Relaxed crystal structures

FeV2O6 (P-1), relaxed in r2SCAN+U:
{"group": "P-1", "cell": {"a": 7.239, "b": 8.864, "c": 4.848, "alpha": 89.95, "beta": 93.77, "gamma": 102}, "sites": [["Fe", "1c", 0, 0.5, 0], ["Fe", "2i", 0.0168, 0.1679, 0.012], ["V", "2i", 0.7109, 0.9697, 0.4589], ["V", "2i", 0.7107, 0.606, 0.4579], ["V", "2i", 0.5803, 0.2632, 0.1214], ["O", "2i", 0.1677, 0.4907, 0.3445], ["O", "2i", 0.8439, 0.6406, 0.1774], ["O", "2i", 0.1827, 0.7012, 0.8916], ["O", "2i", 0.158, 0.02, 0.8259], ["O", "2i", 0.169, 0.8933, 0.3454], ["O", "2i", 0.7796, 0.7982, 0.6309], ["O", "2i", 0.476, 0.9145, 0.7], ["O", "2i", 0.4724, 0.577, 0.6999], ["O", "2i", 0.4766, 0.2476, 0.8025]]}
